Relaxed structures: Fd-3m Ge(100) on C2/m BiSe2(100)

3 cells of Ge(100) on 1 of BiSe2(100), with [011] along [010]; the film is strained by +4.0% and +1.1% in the plane and −2.3% along its normal. The learned potential PET-MAD placed the film on the substrate, for up to three pairs of terminations. DFT then relaxed up to 6 Å on each side of the interface, with the rest of the substrate held and the rest of the film rigid, and the same atoms of each slab alone.

The interface (Bi16Ge48H6Se32), relaxed in r2SCAN+rVV10:
102
Lattice="4.1622 0 0 0 12.1382 0 0 0 64" pbc="T T F"
Se 0.021 0.497 7.309
Bi 1.554 4.266 8.045
Se 2.446 6.601 8.516
Bi 2.107 12.075 9.097
Se 0.016 9.944 9.267
Se 3.591 4.073 9.918
Se 0.013 1.92 10.908
Se 0.012 8.915 11.417
Bi 2.103 6.903 11.798
Se 2.044 11.706 12.498
Bi 2.081 2.245 13.037
Se 0 5.174 13.188
Se 2.081 8.134 14.269
Bi 0 11.063 14.42
Se 0 1.593 14.991
Bi 0 6.488 15.579
Se 2.081 4.425 15.919
Se 2.081 11.265 16.573
Se 2.081 9.092 17.539
Se 2.081 3.793 18.193
Bi 0 1.731 18.533
Se 0 6.626 19.121
Bi 0 9.294 19.692
Se 2.081 0.084 19.843
Se 0 3.045 20.924
Bi 2.081 5.973 21.075
Se 2.081 8.642 21.646
Bi 2.081 1.398 22.235
Se 0 11.474 22.575
Se 0 6.176 23.229
Se 0 4.003 24.194
Se 0 10.842 24.848
Bi 2.081 8.78 25.188
Se 2.081 1.536 25.776
Bi 2.081 4.205 26.347
Se 0 7.133 26.498
Se 2.081 10.094 27.58
Bi 0 0.884 27.731
Se 0.025 3.571 28.362
Bi 4.158 8.302 28.926
Se 2.089 6.484 29.341
Se 2.148 0.754 30.05
Bi 4.087 3.124 31.213
Se 2.679 10.925 31.27
Se 1.993 4.793 31.84
Bi 3.777 0.358 33.328
Se 3.921 7.963 33.786
Se 3.991 3.788 34.141
Ge 1.743 11.926 35.089
Ge 1.846 7.868 35.199
Ge 1.895 3.742 35.425
Ge 1.848 9.928 36.551
Ge 1.827 1.686 36.703
Ge 1.865 5.859 36.65
Ge 3.943 5.897 38.017
Ge 3.931 9.93 37.953
Ge 3.915 1.77 38.056
Ge 3.931 3.843 39.41
Ge 3.934 7.922 39.412
Ge 3.934 11.906 39.447
Ge 1.852 3.858 40.796
Ge 1.852 7.905 40.796
Ge 1.852 11.951 40.796
Ge 1.852 1.836 42.2
Ge 1.852 5.882 42.2
Ge 1.852 9.928 42.2
Ge 3.933 1.835 43.56
Ge 3.933 5.881 43.56
Ge 3.933 9.928 43.56
Ge 3.933 3.858 44.964
Ge 3.933 7.905 44.964
Ge 3.933 11.951 44.964
Ge 1.852 3.858 46.323
Ge 1.852 7.905 46.323
Ge 1.852 11.951 46.323
Ge 1.852 1.836 47.727
Ge 1.852 5.882 47.727
Ge 1.852 9.928 47.727
Ge 3.933 1.835 49.086
Ge 3.933 5.881 49.086
Ge 3.933 9.928 49.086
Ge 3.933 3.858 50.49
Ge 3.933 7.905 50.49
Ge 3.933 11.951 50.49
Ge 1.853 3.861 51.852
Ge 1.853 7.907 51.852
Ge 1.853 11.953 51.852
Ge 1.857 1.84 53.266
Ge 1.857 5.886 53.266
Ge 1.857 9.932 53.266
Ge 3.939 1.844 54.62
Ge 3.939 5.89 54.62
Ge 3.939 9.936 54.62
Ge 3.939 3.867 55.985
Ge 3.939 7.913 55.985
Ge 3.939 11.959 55.985
H 0.984 3.872 56.914
H 2.731 3.868 56.911
H 0.984 7.918 56.914
H 2.731 7.914 56.911
H 0.984 11.964 56.914
H 2.731 11.96 56.911

The strained slab of Fd-3m Ge(100) alone (Ge48H6), relaxed in r2SCAN+rVV10:
54
Lattice="4.1622 0 0 0 12.1382 0 0 0 35.84" pbc="T T F"
Ge 1.016 0.085 7.219
Ge 1.016 4.131 7.22
Ge 1.017 8.177 7.219
Ge 1.93 2.107 8.354
Ge 1.93 6.154 8.354
Ge 1.93 10.2 8.354
Ge 3.968 2.108 9.791
Ge 3.968 6.154 9.791
Ge 3.968 10.2 9.791
Ge 3.978 0.084 11.22
Ge 3.978 4.13 11.22
Ge 3.978 8.176 11.219
Ge 1.894 0.082 12.599
Ge 1.894 4.128 12.599
Ge 1.894 8.174 12.599
Ge 1.894 2.105 14.003
Ge 1.894 6.151 14.003
Ge 1.894 10.197 14.003
Ge 3.975 2.105 15.363
Ge 3.975 6.151 15.363
Ge 3.975 10.197 15.363
Ge 3.975 0.082 16.766
Ge 3.975 4.128 16.766
Ge 3.975 8.174 16.766
Ge 1.894 0.082 18.126
Ge 1.894 4.128 18.126
Ge 1.894 8.174 18.126
Ge 1.894 2.105 19.53
Ge 1.894 6.151 19.53
Ge 1.894 10.197 19.53
Ge 3.975 2.105 20.889
Ge 3.975 6.151 20.889
Ge 3.975 10.197 20.889
Ge 3.975 0.082 22.293
Ge 3.975 4.128 22.293
Ge 3.975 8.174 22.293
Ge 1.895 0.084 23.655
Ge 1.895 4.13 23.655
Ge 1.895 8.176 23.655
Ge 1.899 2.109 25.069
Ge 1.899 6.155 25.069
Ge 1.899 10.201 25.069
Ge 3.981 2.113 26.423
Ge 3.981 6.159 26.423
Ge 3.981 10.205 26.423
Ge 3.981 0.09 27.788
Ge 3.981 4.136 27.788
Ge 3.981 8.182 27.788
H 1.026 0.095 28.717
H 2.773 0.091 28.714
H 1.026 4.141 28.717
H 2.773 4.137 28.714
H 1.026 8.187 28.717
H 2.773 8.183 28.714
